Relaxed structures from a DFT study of F on O's site in amorphous InGaZnO4

They can include metastable forms and reference structures, such as a clean host or a free molecule. Learned potentials proposed many of the starting structures, and made any amorphous part.

A periodic cell (1 F, 24 Ga, 24 In, 95 O and 24 Zn atoms, charge +1), relaxed in r2SCAN:
168
Lattice="12.747 0 0 0 12.747 0 0 0 12.747" pbc="T T T"
O 2.592 4.354 0.039
In 8.686 1.822 0.12
O 6.786 2.96 0.072
O 9.933 3.474 0.231
O 3.805 7.013 0.23
In 7.061 10.179 0.162
O 6.748 5.737 0.283
O 10.409 6.947 0.296
O 8.263 12.293 0.261
Zn 5.12 2.01 0.494
O 5.996 8.376 0.58
Ga 10.014 11.518 0.561
In 3.361 11.615 0.644
O 11.296 0.12 0.683
O 9.062 9.642 0.682
In 0.183 3.188 0.787
O 0.974 6.724 1.121
O 1.53 12.6 1.11
Zn 3.901 8.718 1.307
O 12.55 10.29 1.419
O 3.984 0.807 1.48
Zn 6.98 7.122 1.672
Zn 3.4 4.033 1.764
Zn 6.737 4.248 1.782
Zn 10.131 3.996 2.048
Ga 10.344 6.957 2.116
O 8.156 1.733 2.175
O 1.803 2.944 2.203
O 5.092 3.255 2.167
Zn 12.442 12.204 2.16
Ga 2.204 1.108 2.34
O 11.618 2.735 2.363
O 7.034 10.385 2.367
O 3.891 10.453 2.413
O 9.671 11.479 2.518
In 7.803 12.481 2.483
O 11.272 5.496 2.639
O 8.549 7.283 2.716
O 8.34 4.422 2.901
In 8.965 9.426 2.856
O 3.428 7.808 2.994
O 10.921 8.473 2.97
In 1.5 6.854 3.11
Ga 12.383 9.552 3.084
Zn 5.111 1.581 3.243
O 6.174 6.082 3.189
Ga 5.48 10.651 3.336
O 0.605 0.837 3.432
O 3.015 5.189 3.373
O 5.924 12.458 3.618
Ga 4.451 6.432 3.688
O 11.999 11.131 3.945
O 3.248 1.485 3.959
O 1.093 8.806 3.959
Ga 11.954 2.153 4.073
In 8.392 2.583 4.122
Zn 2.968 9.629 4.134
Ga 7.988 5.901 4.173
In 2.309 3.417 4.436
O 8.387 0.316 4.588
In 10.086 11.757 4.64
In 11.411 5.255 4.701
O 5.096 9.538 4.73
O 6.417 2.049 4.842
O 10.274 3.327 4.791
O 0.534 6.266 4.882
O 8.968 9.867 4.875
Zn 0.412 12.35 4.916
O 0.308 3.434 5.03
O 9.657 6.365 5.002
O 2.36 11.452 4.983
O 11.286 0.795 5.138
Ga 6.656 0.225 5.407
Ga 3.22 0.285 5.371
O 7.545 4.534 5.505
O 4.444 6.878 5.46
O 3.912 3.614 5.791
Zn 5.831 3.601 5.844
O 7.337 7.219 5.82
Ga 5.727 8.206 5.843
In 0.551 7.937 6.112
In 9.472 8.189 6.066
O 11.52 8.937 6.11
O 4.853 12.65 6.054
O 2.179 1.243 6.56
Zn 9.647 3.844 6.647
Zn 3.738 5.514 6.589
O 2.243 9.049 6.649
Zn 1.859 10.89 6.822
O 10.15 11.701 6.766
O 0.186 11.984 6.825
O 11.457 4.922 6.866
Ga 0.225 3.831 7.01
Ga 7.311 5.693 7.076
Zn 11.701 10.511 7.135
O 7.129 12.254 7.125
O 1.975 4.504 7.176
In 10.888 0.882 7.275
O 5.595 4.965 7.419
O 9.297 2.13 7.554
O 12.557 2.136 7.603
O 5.507 8.751 7.575
In 3.138 2.744 7.707
Ga 8.61 11.358 7.724
O 8.404 9.518 7.825
Ga 1.022 0.565 8.003
O 8.651 4.783 8.05
O 10.129 7.242 7.979
In 5.196 12.362 8.065
O 3.426 6.743 8.267
O 0.301 7.197 8.263
In 3.586 8.896 8.258
O 4.759 1.691 8.374
Ga 11.553 5.989 8.484
O 2.245 11.9 8.456
O 7.076 6.846 8.753
Zn 9.976 8.984 8.925
O 0.121 4.49 8.998
O 11.651 9.96 9.043
In 1.743 5.767 9.068
O 12.003 0.309 9.224
In 5.183 6.062 9.182
O 4.658 10.671 9.201
O 1.823 1.832 9.281
In 6.851 8.949 9.291
O 9.407 11.773 9.337
In 8.736 2.873 9.433
F 3.388 4.23 9.461
In 8.922 6.322 9.612
Zn 0.242 8.589 9.724
O 2.146 9.337 9.769
In 12.587 2.509 9.898
O 6.688 3.318 9.941
Ga 5.571 1.917 10.019
Ga 11.252 11.537 10.049
O 6.084 0.142 10.061
Ga 2.061 11.185 10.144
O 10.688 3.117 10.2
O 10.911 5.996 10.264
O 8.854 8.311 10.42
O 5.097 7.91 10.527
Zn 8.09 12.27 10.682
O 6.963 10.479 10.768
Ga 5.184 11.434 10.848
O 8.555 1.365 10.887
O 2.01 6.688 10.924
Zn 2.538 1.305 11.039
O 8.632 4.759 10.972
O 5.285 5.262 11.091
O 0.475 11.329 11.105
Zn 3.162 8.361 11.236
O 3.249 12.184 11.182
O 4.293 2.173 11.394
Zn 3.828 4.04 11.412
Ga 10.55 4.454 11.486
Ga 6.947 4.351 11.595
O 12.359 8.382 11.56
O 10.54 10.839 11.621
O 0.732 1.9 11.839
In 10.245 8.727 11.941
O 12.317 4.66 12.229
Ga 5.474 6.918 12.169
Zn 0.143 0.07 12.337
Zn 12.257 6.594 12.447
Zn 0.655 9.765 12.561
Ga 2.214 6.14 12.666
O 2.66 9.633 12.673
O 5.306 11.306 12.667

A periodic cell (1 F, 24 Ga, 24 In, 95 O and 24 Zn atoms, charge +1), relaxed in HSE06:
168
Lattice="12.747 0 0 0 12.747 0 0 0 12.747" pbc="T T T"
O 2.64 4.368 0.041
In 8.663 1.833 0.119
O 6.782 2.966 0.061
O 9.907 3.476 0.23
O 3.8 7.036 0.185
In 7.05 10.178 0.159
O 6.731 5.734 0.277
O 10.41 6.979 0.315
O 8.259 12.303 0.268
Zn 5.108 2.01 0.487
O 6.002 8.374 0.575
Ga 10.001 11.53 0.553
In 3.371 11.613 0.641
O 11.307 0.096 0.69
O 9.05 9.658 0.672
In 0.184 3.175 0.782
O 0.993 6.699 1.139
O 1.552 12.606 1.101
Zn 3.904 8.718 1.3
O 12.602 10.28 1.448
O 3.995 0.794 1.495
Zn 6.973 7.109 1.673
Zn 3.394 4.036 1.783
Zn 6.735 4.237 1.767
Zn 10.135 4.002 2.04
Ga 10.329 6.971 2.13
O 8.146 1.725 2.169
O 1.801 2.937 2.19
O 5.089 3.245 2.155
Zn 12.461 12.186 2.156
Ga 2.212 1.109 2.336
O 11.631 2.746 2.359
O 7.037 10.391 2.362
O 3.91 10.453 2.414
O 9.665 11.478 2.517
In 7.81 12.479 2.483
O 11.242 5.507 2.655
O 8.54 7.3 2.716
In 8.963 9.437 2.848
O 8.327 4.419 2.903
O 3.426 7.791 2.981
O 10.913 8.49 2.963
In 1.504 6.855 3.121
Ga 12.383 9.549 3.101
Zn 5.109 1.576 3.244
O 6.168 6.092 3.203
Ga 5.493 10.647 3.344
O 0.613 0.831 3.423
O 3.013 5.185 3.399
O 5.941 12.451 3.623
Ga 4.448 6.436 3.704
O 3.244 1.493 3.967
O 1.098 8.8 3.964
O 11.99 11.127 3.954
Ga 11.974 2.151 4.059
In 8.397 2.579 4.103
Zn 2.962 9.648 4.1
Ga 7.978 5.897 4.173
In 2.321 3.414 4.451
O 8.395 0.32 4.577
In 10.085 11.76 4.633
In 11.391 5.258 4.704
O 5.107 9.532 4.731
O 6.436 2.055 4.837
O 10.26 3.333 4.786
O 0.504 6.284 4.873
O 8.988 9.862 4.865
Zn 0.41 12.35 4.91
O 0.325 3.424 5.026
O 9.646 6.373 4.995
O 2.371 11.459 4.989
O 11.284 0.805 5.122
Ga 6.666 0.234 5.399
Ga 3.228 0.291 5.378
O 7.539 4.549 5.512
O 4.438 6.881 5.47
O 3.914 3.606 5.81
O 7.334 7.23 5.835
Zn 5.837 3.601 5.851
Ga 5.723 8.206 5.857
In 0.544 7.931 6.123
In 9.479 8.187 6.052
O 11.522 8.927 6.127
O 4.862 12.671 6.057
O 2.184 1.23 6.573
Zn 9.636 3.842 6.649
Zn 3.749 5.51 6.609
O 2.209 9.046 6.693
Zn 1.856 10.896 6.818
O 10.144 11.718 6.756
O 0.179 11.984 6.813
O 11.461 4.914 6.857
Ga 0.227 3.825 7.007
Ga 7.317 5.703 7.079
Zn 11.688 10.518 7.133
O 7.136 12.26 7.113
O 1.975 4.489 7.178
In 10.894 0.889 7.252
O 5.601 4.987 7.433
O 9.321 2.134 7.576
O 12.556 2.131 7.597
O 5.494 8.735 7.595
In 3.125 2.73 7.714
Ga 8.613 11.363 7.717
O 8.401 9.528 7.825
Ga 1.009 0.552 8.006
O 10.126 7.232 7.966
O 8.647 4.787 8.052
In 5.218 12.376 8.057
O 3.418 6.74 8.288
O 0.296 7.184 8.268
In 3.576 8.894 8.266
O 4.744 1.687 8.386
Ga 11.551 5.98 8.477
O 2.206 11.888 8.467
O 7.092 6.857 8.764
Zn 9.975 8.968 8.911
O 0.124 4.481 8.989
O 11.643 9.959 9.04
In 1.733 5.762 9.071
O 11.993 0.302 9.211
In 5.193 6.103 9.174
O 4.642 10.702 9.176
O 1.808 1.824 9.278
In 6.869 8.944 9.287
O 9.398 11.77 9.332
In 8.753 2.863 9.446
F 3.359 4.222 9.467
In 8.931 6.315 9.609
Zn 0.241 8.589 9.732
O 2.157 9.333 9.782
In 12.585 2.501 9.884
O 6.71 3.292 9.944
Ga 5.574 1.912 10.018
Ga 11.236 11.534 10.037
O 6.089 0.139 10.057
O 10.698 3.101 10.217
O 10.906 5.97 10.248
Ga 2.061 11.181 10.151
O 8.878 8.3 10.42
O 5.109 7.915 10.522
Zn 8.086 12.274 10.678
O 6.951 10.462 10.761
Ga 5.181 11.429 10.831
O 8.565 1.365 10.898
O 1.982 6.674 10.927
Zn 2.539 1.304 11.029
O 8.634 4.762 10.967
O 5.308 5.271 11.06
O 0.478 11.327 11.109
Zn 3.154 8.348 11.245
O 3.249 12.183 11.181
O 4.297 2.175 11.388
Zn 3.851 4.051 11.394
Ga 10.553 4.442 11.488
Ga 6.952 4.351 11.58
O 12.348 8.386 11.568
O 10.537 10.845 11.618
O 0.722 1.907 11.832
In 10.241 8.739 11.945
Ga 5.481 6.924 12.157
Zn 0.149 0.07 12.337
O 12.299 4.66 12.265
Zn 12.251 6.601 12.484
Zn 0.655 9.772 12.561
O 5.303 11.298 12.647
Ga 2.218 6.134 12.664
O 2.667 9.644 12.678

A periodic cell (1 F, 24 Ga, 24 In, 95 O and 24 Zn atoms, charge -1), relaxed in r2SCAN:
168
Lattice="12.747 0 0 0 12.747 0 0 0 12.747" pbc="T T T"
O 2.514 9.695 0.027
O 6.827 2.949 0.148
In 9.296 1.607 0.18
O 10.17 3.498 0.232
O 10.448 6.868 0.248
In 7.09 10.146 0.155
O 6.716 5.752 0.295
O 8.311 12.112 0.265
Zn 5.127 2.054 0.495
O 11.105 0.251 0.581
O 5.936 8.366 0.584
Ga 10.165 11.29 0.61
In 3.339 11.619 0.625
O 9.062 9.485 0.687
In 0.154 3.502 0.924
O 1.444 12.539 1.14
O 12.002 10.485 1.206
O 1.643 5.4 1.281
Zn 3.911 8.696 1.258
O 3.946 0.797 1.439
O 0.368 7.972 1.479
Zn 6.922 7.11 1.684
Zn 3.266 4.2 1.812
Zn 6.697 4.218 1.759
O 8.46 1.66 2.129
O 1.833 2.899 2.127
O 4.972 3.301 2.132
Zn 10.077 3.993 2.065
Ga 10.361 6.968 2.068
Zn 12.336 12.283 2.164
Ga 2.172 1.093 2.308
O 11.619 2.755 2.415
O 7.027 10.345 2.36
O 3.885 10.444 2.397
In 7.834 12.46 2.405
O 9.66 11.411 2.523
O 11.264 5.479 2.599
O 8.532 7.217 2.685
Ga 12.399 9.388 2.771
O 8.306 4.363 2.897
In 1.46 6.859 2.887
O 3.445 7.72 2.892
In 8.914 9.367 2.871
O 10.837 8.452 3.039
Zn 5.069 1.601 3.201
O 6.161 6.066 3.219
Ga 5.476 10.647 3.31
O 0.593 0.823 3.439
O 5.935 12.465 3.542
O 3.078 5.136 3.593
Ga 4.439 6.418 3.744
O 12.057 11.036 3.792
O 3.232 1.452 3.949
O 1.126 8.883 3.952
Ga 11.974 2.131 4.105
In 8.461 2.51 4.082
Ga 7.977 5.877 4.146
Zn 2.957 9.625 4.064
In 2.357 3.382 4.506
O 8.405 0.264 4.552
In 10.138 11.673 4.599
O 6.45 2.034 4.748
In 11.431 5.261 4.67
O 0.521 6.304 4.743
O 5.085 9.524 4.695
O 10.291 3.312 4.82
Zn 0.457 12.196 4.832
O 8.933 9.845 4.884
O 0.341 3.409 5.037
O 9.651 6.322 4.985
O 2.396 11.44 5.011
O 11.264 0.748 5.101
Ga 6.677 0.208 5.345
Ga 3.242 0.279 5.386
O 7.546 4.519 5.488
O 4.429 6.912 5.505
Zn 5.868 3.566 5.811
O 7.335 7.221 5.777
O 3.969 3.506 5.86
In 0.603 7.992 5.948
Ga 5.732 8.224 5.855
In 9.494 8.162 6.023
O 4.894 12.654 6.034
O 11.532 8.918 6.112
O 2.225 1.225 6.597
Zn 3.77 5.485 6.593
Zn 9.684 3.8 6.666
O 10.169 11.658 6.725
O 11.491 4.918 6.832
O 2.247 9.032 6.753
O 0.197 11.978 6.771
Zn 1.877 10.869 6.854
Ga 0.257 3.825 7.011
Ga 7.338 5.671 7.035
O 2.016 4.503 7.141
Zn 11.733 10.491 7.121
O 7.169 12.258 7.081
In 10.924 0.829 7.248
O 5.614 4.94 7.399
O 9.369 2.097 7.612
O 12.578 2.123 7.579
O 5.52 8.81 7.573
Ga 8.636 11.354 7.71
In 3.18 2.726 7.757
O 8.417 9.522 7.822
O 10.123 7.233 7.913
Ga 1.021 0.555 8
O 8.666 4.729 8.027
In 5.278 12.357 8.056
O 0.328 7.19 8.215
O 3.462 6.732 8.333
O 4.811 1.659 8.4
Ga 11.575 6.02 8.413
In 3.618 8.88 8.357
O 2.166 11.867 8.504
O 7.128 6.816 8.634
Zn 9.993 8.954 8.885
O 0.157 4.469 8.957
O 11.655 9.958 9.019
In 1.755 5.767 9.062
O 12.014 0.307 9.197
In 5.253 6.02 9.173
O 4.638 10.714 9.2
O 1.839 1.822 9.289
In 6.901 8.899 9.287
O 9.435 11.82 9.296
F 3.443 4.201 9.439
In 8.851 2.79 9.525
In 8.924 6.255 9.556
Zn 0.215 8.554 9.673
O 2.136 9.338 9.848
In 12.626 2.518 9.906
Ga 5.629 1.883 10.043
O 6.823 3.217 9.991
O 6.156 0.115 10.085
Ga 11.276 11.525 10.057
O 10.919 6.034 10.168
Ga 1.995 11.201 10.209
O 10.765 3.186 10.268
O 5.293 7.863 10.436
O 8.848 8.253 10.362
O 6.995 10.45 10.762
Ga 5.236 11.403 10.839
Zn 8.206 12.199 10.783
O 8.76 1.286 10.994
O 8.69 4.782 11.028
O 1.747 6.633 10.983
Zn 2.534 1.338 11.076
O 5.389 5.194 11.051
O 0.386 11.415 11.132
O 3.208 12.204 11.209
O 4.329 2.163 11.381
Zn 2.77 8.304 11.414
Zn 3.838 4.007 11.504
Ga 10.648 4.607 11.505
O 12.33 8.436 11.499
O 10.428 10.785 11.547
Ga 7.017 4.292 11.646
O 0.755 2.002 11.882
In 10.227 8.632 11.884
Ga 5.488 6.921 12.092
O 12.398 4.875 12.228
Zn 0.104 0.201 12.364
Ga 2.48 5.652 12.397
O 5.276 11.222 12.648
Zn 12.483 6.788 12.683
O 3.722 7.073 12.723
Zn 0.515 9.74 12.68

A periodic cell (1 F, 24 Ga, 24 In, 95 O and 24 Zn atoms, charge -1), relaxed in HSE06:
168
Lattice="12.747 0 0 0 12.747 0 0 0 12.747" pbc="T T T"
O 2.516 9.687 0.049
In 9.367 1.566 0.192
O 6.771 2.976 0.16
O 10.323 3.429 0.204
In 7.08 10.145 0.165
O 6.718 5.762 0.29
O 10.454 6.893 0.265
O 8.307 12.095 0.27
Zn 5.055 2.084 0.514
O 11.115 0.231 0.58
O 5.96 8.367 0.6
Ga 10.16 11.275 0.613
In 3.34 11.603 0.634
O 9.057 9.492 0.693
In 12.738 3.307 0.764
O 1.446 12.507 1.127
O 11.991 10.48 1.205
O 1.723 5.488 1.337
Zn 3.927 8.664 1.284
O 3.944 0.759 1.495
O 0.346 7.996 1.492
O 1.764 2.809 1.726
Zn 6.913 7.092 1.704
Zn 6.638 4.228 1.768
Zn 3.13 4.148 1.933
Zn 10.065 3.997 2.035
O 8.477 1.636 2.094
O 4.91 3.312 2.128
Ga 10.348 6.978 2.081
Zn 12.347 12.273 2.153
Ga 2.152 1.123 2.271
O 11.561 2.717 2.415
O 3.91 10.415 2.402
O 7.029 10.356 2.37
In 7.83 12.453 2.399
O 9.652 11.41 2.525
O 11.215 5.476 2.607
O 8.523 7.226 2.701
Ga 12.378 9.398 2.78
O 8.29 4.345 2.886
In 1.448 6.888 2.89
O 3.448 7.673 2.922
In 8.908 9.375 2.87
O 10.822 8.461 3.046
Zn 5.03 1.645 3.226
O 6.154 6.039 3.24
Ga 5.485 10.652 3.329
O 0.597 0.83 3.411
O 5.936 12.47 3.551
O 3.081 5.052 3.719
Ga 4.425 6.361 3.778
O 12.05 11.042 3.788
O 1.131 8.908 3.945
O 3.17 1.588 3.96
In 8.498 2.476 4.031
Ga 11.985 2.121 4.084
Ga 7.994 5.857 4.145
Zn 2.967 9.636 4.053
O 8.408 0.26 4.53
In 10.136 11.676 4.592
O 6.494 2.056 4.715
In 11.435 5.229 4.657
O 0.488 6.339 4.721
O 5.103 9.536 4.723
O 10.257 3.307 4.83
In 2.375 3.453 4.847
Zn 0.469 12.202 4.804
O 8.961 9.841 4.879
O 0.289 3.419 5.006
O 9.666 6.318 4.972
O 2.431 11.492 4.978
O 11.263 0.747 5.086
Ga 6.678 0.234 5.327
Ga 3.247 0.346 5.353
O 7.594 4.557 5.537
O 4.45 6.891 5.524
O 7.355 7.251 5.8
Zn 5.973 3.564 5.86
In 0.607 8.013 5.918
Ga 5.735 8.217 5.866
O 4.113 3.451 6.017
In 9.528 8.155 5.982
O 4.89 12.737 6.038
O 11.547 8.922 6.117
O 2.215 1.257 6.576
Zn 9.619 3.822 6.654
Zn 3.841 5.475 6.669
O 2.238 9.041 6.738
O 10.156 11.68 6.718
O 0.215 11.96 6.733
O 11.481 4.931 6.833
Zn 1.915 10.893 6.805
O 2.012 4.382 6.934
Ga 0.226 3.826 7.021
Ga 7.373 5.737 7.069
Zn 11.72 10.511 7.117
O 7.164 12.282 7.062
In 10.897 0.853 7.214
O 5.668 5.019 7.456
O 9.351 2.109 7.619
O 12.559 2.113 7.552
O 5.491 8.741 7.602
Ga 8.627 11.383 7.714
In 3.19 2.682 7.815
O 8.376 9.567 7.848
O 10.098 7.261 7.887
Ga 1.003 0.532 7.964
O 8.673 4.764 8.062
In 5.298 12.381 8.052
O 0.326 7.194 8.232
In 3.593 8.878 8.336
Ga 11.547 6.074 8.353
O 3.422 6.712 8.364
O 4.811 1.633 8.476
O 2.164 11.862 8.476
O 7.168 6.861 8.686
O 0.251 4.435 8.92
Zn 9.955 8.968 8.875
O 11.631 9.954 9.003
O 11.997 0.29 9.135
In 1.721 5.813 9.155
In 5.272 6.101 9.187
O 4.66 10.738 9.17
O 1.828 1.783 9.263
In 6.903 8.916 9.297
O 9.427 11.839 9.297
F 3.385 4.209 9.389
In 8.863 2.772 9.537
In 8.937 6.258 9.597
Zn 0.204 8.586 9.688
In 12.614 2.474 9.839
O 2.156 9.341 9.838
O 6.856 3.183 10.027
Ga 11.272 11.519 10.039
O 6.187 0.105 10.12
Ga 5.647 1.864 10.104
O 10.944 6.013 10.113
O 10.783 3.201 10.201
Ga 1.994 11.204 10.182
O 8.882 8.25 10.381
O 5.296 7.887 10.455
O 6.992 10.43 10.779
Ga 5.248 11.39 10.828
Zn 8.218 12.206 10.803
O 8.807 1.293 11.022
O 5.421 5.207 11.021
O 1.728 6.676 11.043
Zn 2.515 1.325 11.06
O 8.724 4.782 11.073
O 0.369 11.401 11.06
O 3.189 12.191 11.208
O 4.301 2.173 11.388
Zn 2.807 8.322 11.419
Zn 3.842 4.04 11.46
Ga 10.69 4.595 11.454
O 12.313 8.437 11.506
O 10.422 10.796 11.543
Ga 7.027 4.292 11.654
O 0.662 1.926 11.787
In 10.232 8.649 11.902
Ga 5.506 6.927 12.1
O 12.419 4.87 12.215
Zn 0.116 0.112 12.344
Ga 2.499 5.664 12.434
O 5.258 11.2 12.634
Zn 12.479 6.776 12.692
O 3.754 7.092 12.718
Zn 0.529 9.657 12.745

A periodic cell (24 Ga, 24 In, 96 O and 24 Zn atoms), relaxed in r2SCAN:
168
Lattice="12.747 0 0 0 12.747 0 0 0 12.747" pbc="T T T"
In 8.6 1.79 0.104
O 6.717 2.914 0.077
Ga 2.011 6.383 0.101
Zn 0.741 9.293 0.136
O 9.835 3.445 0.229
O 10.413 7.021 0.201
In 7.035 10.102 0.164
O 8.252 12.301 0.243
O 6.755 5.704 0.337
O 3.791 6.769 0.387
Zn 4.986 2.015 0.584
O 5.939 8.316 0.627
Ga 10.02 11.56 0.565
O 11.31 0.14 0.711
O 9.045 9.661 0.672
In 3.368 11.497 0.658
In 0.302 3.331 0.783
O 0.864 7.496 1.054
O 1.567 12.467 1.1
O 1.702 5.065 1.323
O 2.134 2.599 1.425
Zn 3.915 8.583 1.355
O 12.462 10.279 1.382
O 4.117 0.617 1.62
Zn 6.96 7.083 1.717
Zn 6.704 4.217 1.803
Zn 10.149 3.999 2.012
Zn 3.257 4.068 1.993
Ga 10.385 6.996 2.012
Zn 12.486 12.183 2.127
O 8.105 1.698 2.167
O 5.019 3.295 2.157
Ga 2.285 1.028 2.295
O 11.709 2.821 2.317
O 3.882 10.339 2.438
O 7.01 10.359 2.364
O 9.646 11.48 2.505
In 7.762 12.449 2.48
O 11.266 5.522 2.567
O 8.575 7.268 2.675
In 8.963 9.411 2.842
O 8.332 4.388 2.902
In 1.444 6.72 2.972
O 3.393 7.659 3.03
O 10.912 8.471 2.972
Ga 12.392 9.532 3.061
Zn 5.11 1.616 3.282
O 6.194 6.072 3.275
O 0.659 0.88 3.356
Ga 5.458 10.631 3.353
O 3.059 5.054 3.725
O 5.928 12.419 3.677
Ga 4.447 6.354 3.796
O 1.102 8.791 3.931
O 12.028 11.136 3.913
O 3.225 1.626 3.973
Ga 11.997 2.17 4.004
In 8.432 2.532 4.092
Ga 8.022 5.87 4.164
Zn 2.963 9.542 4.153
O 8.397 0.31 4.586
In 11.405 5.245 4.634
In 10.107 11.761 4.599
O 10.277 3.33 4.743
O 5.089 9.519 4.749
O 6.45 2.062 4.823
O 0.482 6.287 4.788
Zn 0.453 12.38 4.84
In 2.37 3.426 4.924
O 8.983 9.876 4.854
O 2.4 11.552 4.939
O 0.274 3.453 4.97
O 9.667 6.37 4.984
O 11.303 0.811 5.056
Ga 6.662 0.231 5.417
Ga 3.237 0.387 5.377
O 4.498 6.893 5.537
O 7.638 4.558 5.58
O 7.387 7.265 5.88
Ga 5.769 8.223 5.871
Zn 5.976 3.588 5.953
In 0.577 7.953 6.015
In 9.503 8.204 6.046
O 4.104 3.538 6.079
O 11.544 8.961 6.098
O 4.853 12.738 6.089
O 2.21 1.396 6.552
Zn 9.575 3.924 6.591
O 2.27 9.1 6.551
Zn 3.829 5.511 6.668
O 10.15 11.747 6.726
O 11.411 4.96 6.826
Zn 1.887 10.943 6.753
O 0.216 12.033 6.753
O 1.939 4.476 6.929
Ga 0.175 3.877 6.985
Ga 7.351 5.783 7.143
Zn 11.72 10.572 7.074
O 7.123 12.264 7.133
In 10.856 0.955 7.192
O 9.237 2.18 7.476
O 12.543 2.174 7.536
O 5.682 5.044 7.482
O 5.536 8.808 7.588
Ga 8.624 11.38 7.704
O 8.422 9.538 7.784
Ga 1.016 0.617 7.937
In 3.179 2.806 7.921
O 10.132 7.274 7.973
O 8.671 4.833 8.109
In 5.192 12.371 8.09
O 3.401 6.837 8.247
O 0.332 7.211 8.221
In 3.583 8.95 8.195
Ga 11.562 6.029 8.433
O 2.263 11.943 8.39
O 4.747 1.624 8.538
O 0.141 4.511 8.924
O 7.059 6.875 8.864
Zn 9.998 9.04 8.893
O 11.659 10.028 8.973
O 11.92 0.381 9.096
In 1.773 5.778 9.087
In 5.114 6.053 9.235
O 4.643 10.679 9.195
O 1.784 1.802 9.289
In 6.892 8.959 9.267
O 9.399 11.755 9.324
In 8.693 2.885 9.385
O 3.364 4.382 9.362
Zn 0.245 8.68 9.612
In 8.946 6.368 9.66
O 2.139 9.378 9.727
In 12.548 2.501 9.855
O 6.657 3.293 9.995
Ga 11.317 11.599 10.025
O 10.649 3.14 10.12
Ga 2.019 11.237 10.09
O 6.121 0.084 10.162
Ga 5.606 1.84 10.152
O 10.951 6.004 10.238
O 8.909 8.368 10.4
O 5.003 7.847 10.604
Zn 8.128 12.242 10.702
O 8.545 1.375 10.85
O 6.942 10.41 10.778
Ga 5.167 11.378 10.86
O 0.402 11.53 10.917
O 8.62 4.783 10.987
O 1.956 6.642 11.029
Zn 2.443 1.262 11.092
Zn 3.887 3.956 11.088
O 5.295 5.23 11.161
Zn 3.138 8.346 11.159
O 3.229 12.149 11.189
O 12.348 8.446 11.426
O 4.211 2.152 11.485
Ga 10.487 4.372 11.485
Ga 6.955 4.337 11.648
O 10.506 10.936 11.592
O 0.663 1.93 11.776
In 10.278 8.847 11.921
Zn 12.118 6.578 11.985
O 12.239 4.666 12.166
Ga 5.4 6.844 12.237
Zn 0.151 0.073 12.349
O 2.723 9.507 12.681
O 5.291 11.215 12.668
